Relaxed structures: C2/c NdNbO4(010) on P42/mnm TiO2(100)

2 cells of NdNbO4(010) on 4 of TiO2(100), with [101] along [01-1]; the film is strained by +0.2% and −3.6% in the plane and +2.3% along its normal. The learned potential PET-MAD placed the film on the substrate, for up to three pairs of terminations. DFT then relaxed up to 6 Å on each side of the interface, with the rest of the substrate held and the rest of the film rigid, and the same atoms of each slab alone.

The interface (16 Nb, 16 Nd, 128 O and 32 Ti atoms), relaxed in r2SCAN+rVV10:
192
Lattice="2.9574 4.5875 0 -8.8722 4.5875 0 0 0 56" pbc="T T F"
O -2.959 1.715 7.27
O -0.002 1.715 7.27
O -5.917 6.302 7.27
O -2.959 6.302 7.27
Ti -1.482 2.211 8.245
Ti -7.397 6.798 8.245
Ti -4.44 6.799 8.245
Ti -1.482 6.798 8.245
O -5.912 3.413 9.027
O -2.955 3.413 9.027
O 0.003 3.413 9.027
O -5.912 8 9.027
O -1.478 1.005 9.613
O -7.393 5.592 9.613
O -4.435 5.592 9.613
O -1.478 5.592 9.613
Ti -5.925 4.555 10.487
Ti -2.967 4.555 10.487
Ti -0.01 4.555 10.487
Ti -5.925 9.142 10.487
O -4.437 3.74 11.381
O -1.479 3.74 11.381
O 1.478 3.74 11.381
O -4.437 8.327 11.381
O 0.001 1.45 11.896
O -5.914 6.037 11.896
O -2.957 6.037 11.896
O 0 6.037 11.896
Ti -4.436 2.294 12.8
Ti -1.479 2.294 12.8
Ti 1.479 2.294 12.8
Ti -4.436 6.881 12.8
O -5.915 3.192 13.698
O -2.957 3.192 13.698
O 0 3.192 13.698
O -5.915 7.779 13.698
O -1.479 0.898 14.196
O -7.394 5.485 14.196
O -4.436 5.485 14.196
O -1.479 5.485 14.196
Ti 0 0 15.094
Ti -5.915 4.588 15.094
Ti -2.957 4.588 15.094
Ti 0 4.588 15.094
O -4.436 3.69 15.992
O -1.479 3.69 15.992
O 1.479 3.689 15.992
O -4.436 8.277 15.992
O 0 1.396 16.49
O -5.915 5.983 16.49
O -2.957 5.983 16.49
O 0 5.983 16.49
Ti -4.436 2.294 17.388
Ti -1.479 2.294 17.388
Ti 1.479 2.294 17.388
Ti -4.436 6.881 17.388
O -5.915 3.192 18.286
O -2.957 3.192 18.286
O 0 3.192 18.286
O -5.915 7.779 18.286
O -1.479 0.898 18.783
O -7.394 5.485 18.783
O -4.436 5.485 18.783
O -1.479 5.485 18.783
Ti 0 0 19.681
Ti -5.915 4.588 19.681
Ti -2.957 4.588 19.681
Ti 0 4.588 19.681
O -4.429 3.72 20.551
O -1.472 3.705 20.579
O 1.475 3.676 20.566
O -4.436 8.303 20.581
O 0.007 1.366 21.13
O -5.911 5.984 21.138
O -3.002 6.036 21.078
O 0.035 6.006 21.064
Ti -1.466 2.235 21.936
Ti -7.322 6.868 22.001
Ti -1.522 6.864 21.955
Ti -4.437 6.95 22.066
O -0.011 3.244 22.79
O -2.935 3.259 22.849
O -5.947 7.877 22.835
O -5.882 3.275 22.89
O -1.453 5.583 23.23
O -1.456 1.072 23.528
O -4.452 5.628 23.468
O -7.371 5.628 23.594
Ti 0.084 4.493 24.099
Ti -2.961 4.552 24.124
Ti -5.959 4.558 24.372
Ti -5.911 9.17 24.46
O -4.497 8.143 25.05
O 1.394 3.603 25.059
O -4.252 3.891 25.238
O -1.376 4.336 25.215
O -0.159 0.568 26.324
O -5.961 5.266 26.252
O -2.552 6.611 26.503
O -2.134 2.461 26.677
Nb -5.393 3.669 27.239
Nd -6.148 7.41 27.153
Nd -1.668 4.727 27.481
Nb -1.021 1.558 27.724
O 0.546 2.629 28.043
O -3.916 4.21 28.314
O -4.023 8.05 28.287
O 0.291 5.396 28.598
O 2.627 4.481 29.022
O -6.125 5.982 29.196
O -1.954 6.419 29.232
O -1.599 3.103 29.295
Nb -7.513 4.898 29.89
Nb -3.276 2.451 30.003
Nd -3.972 5.973 30.24
Nd 0.576 3.717 30.282
O 0.547 1.482 31.074
O -6.912 3.621 31.065
O -3.88 3.81 31.121
O 0.336 5.872 31.265
O -1.012 3.615 32.155
O 2.054 3.779 32.155
O -5.448 5.909 32.155
O -2.382 6.072 32.155
Nd -0.958 1.402 33.031
Nd -5.394 3.696 33.031
Nb -1.696 4.843 33.343
Nb -6.133 7.137 33.343
O 1.152 1.883 34.156
O -3.284 4.176 34.156
O -0.111 5.517 34.153
O -4.548 7.81 34.153
O -1.067 3.026 34.906
O 2.105 4.373 34.91
O -5.504 5.32 34.906
O -2.331 6.666 34.91
Nb 0.52 3.695 35.717
Nb -3.916 5.989 35.717
Nd -3.177 2.55 36.031
Nd -7.613 4.844 36.031
O 1.204 2.469 36.907
O -3.232 4.762 36.907
O -0.164 4.925 36.905
O -4.6 7.219 36.905
O -0.273 0.174 37.929
O -4.709 2.468 37.929
O -1.643 2.632 37.929
O -6.079 4.926 37.929
Nd -1.697 4.843 38.804
Nd -6.133 7.137 38.804
Nb -0.957 1.403 39.117
Nb -5.393 3.697 39.117
O 0.628 2.076 39.926
O -3.808 4.37 39.926
O 0.412 5.323 39.93
O -4.024 7.617 39.93
O -1.592 3.226 40.683
O 2.629 4.173 40.679
O -6.028 5.519 40.683
O -1.807 6.467 40.679
Nb -3.176 2.548 41.491
Nb -7.612 4.842 41.491
Nd 0.52 3.697 41.805
Nd -3.916 5.991 41.805
O -2.493 1.322 42.681
O 0.576 1.484 42.679
O -6.929 3.615 42.681
O -3.86 3.778 42.679
O -1.07 3.62 43.782
O 2.111 3.772 43.783
O -5.506 5.914 43.782
O -2.325 6.066 43.783
Nd -0.956 1.402 44.627
Nd -5.392 3.696 44.627
Nb -1.696 4.843 45.017
Nb -6.132 7.136 45.017
O 1.075 1.947 45.774
O -3.361 4.241 45.774
O -0.031 5.446 45.773
O -4.468 7.739 45.773
O -1.164 3.177 46.564
O 2.209 4.215 46.566
O -5.601 5.471 46.564
O -2.227 6.509 46.566
Nb 0.522 3.697 47.352
Nb -3.914 5.991 47.352
Nd -3.176 2.55 47.659
Nd -7.612 4.843 47.659
O 0.828 2.346 48.537
O -3.608 4.639 48.537
O 0.217 5.05 48.538
O -4.22 7.344 48.538

The strained slab of C2/c NdNbO4(010) alone (16 Nb, 16 Nd and 64 O atoms), relaxed in r2SCAN+rVV10:
96
Lattice="2.9574 4.5875 0 -8.8722 4.5875 0 0 0 35.84" pbc="T T F"
O -1.213 2.745 6.918
O 2.389 4.582 6.918
O -5.649 5.039 6.918
O -2.047 6.875 6.918
Nd -1.631 4.81 7.844
Nd -6.067 7.104 7.844
Nb -0.891 1.369 8.065
Nb -5.327 3.663 8.065
O 0.806 1.905 8.86
O -3.63 4.199 8.859
O 0.369 5.42 8.858
O -4.067 7.714 8.859
O -1.439 3.128 9.673
O 2.613 4.197 9.673
O -5.875 5.421 9.673
O -1.823 6.491 9.673
Nb -3.11 2.515 10.418
Nb -7.546 4.809 10.418
Nd 0.587 3.662 10.77
Nd -3.849 5.956 10.77
O 0.689 1.464 11.629
O -3.747 3.758 11.629
O 0.485 5.86 11.629
O -3.951 8.154 11.629
O -0.947 3.58 12.657
O 2.12 3.744 12.657
O -5.383 5.874 12.657
O -2.317 6.038 12.657
Nd -0.892 1.368 13.533
Nd -5.328 3.661 13.533
Nb -1.631 4.809 13.845
Nb -6.067 7.103 13.845
O -3.219 4.141 14.658
O -0.046 5.482 14.655
O -7.655 6.435 14.658
O -4.482 7.776 14.655
O -1.002 2.992 15.408
O 2.17 4.338 15.412
O -5.438 5.285 15.408
O -2.266 6.632 15.412
Nb 0.586 3.66 16.219
Nb -3.85 5.954 16.219
Nd -3.111 2.515 16.533
Nd -7.547 4.809 16.533
O 1.27 2.434 17.41
O -3.167 4.728 17.41
O -0.098 4.89 17.407
O -4.534 7.184 17.407
O -0.207 0.14 18.431
O -4.643 2.433 18.431
O -1.577 2.597 18.431
O -6.013 4.891 18.431
Nd -1.631 4.808 19.306
Nd -6.068 7.102 19.306
Nb -0.892 1.368 19.619
Nb -5.328 3.662 19.619
O 0.693 2.041 20.429
O -3.743 4.335 20.429
O 0.478 5.288 20.432
O -3.958 7.582 20.432
O -1.526 3.191 21.186
O -5.962 5.485 21.186
O -1.741 6.432 21.181
O -6.177 8.726 21.181
Nb -3.111 2.513 21.993
Nb -7.547 4.807 21.993
Nd 0.585 3.662 22.307
Nd -3.851 5.956 22.307
O -2.427 1.287 23.183
O 0.641 1.45 23.181
O -6.863 3.581 23.183
O -3.795 3.744 23.181
O -1.004 3.585 24.284
O 2.176 3.738 24.285
O -5.441 5.879 24.284
O -2.26 6.031 24.285
Nd -0.89 1.368 25.129
Nd -5.327 3.661 25.129
Nb -1.631 4.808 25.519
Nb -6.067 7.102 25.519
O 1.14 1.913 26.276
O -3.296 4.206 26.276
O 0.034 5.411 26.275
O -4.402 7.705 26.275
O -1.099 3.143 27.066
O 2.274 4.18 27.068
O -5.535 5.436 27.066
O -2.162 6.474 27.068
Nb 0.587 3.663 27.855
Nb -3.849 5.956 27.855
Nd -3.11 2.515 28.162
Nd -7.546 4.809 28.162
O 0.894 2.311 29.04
O -3.542 4.605 29.04
O 0.282 5.016 29.04
O -4.154 7.309 29.04
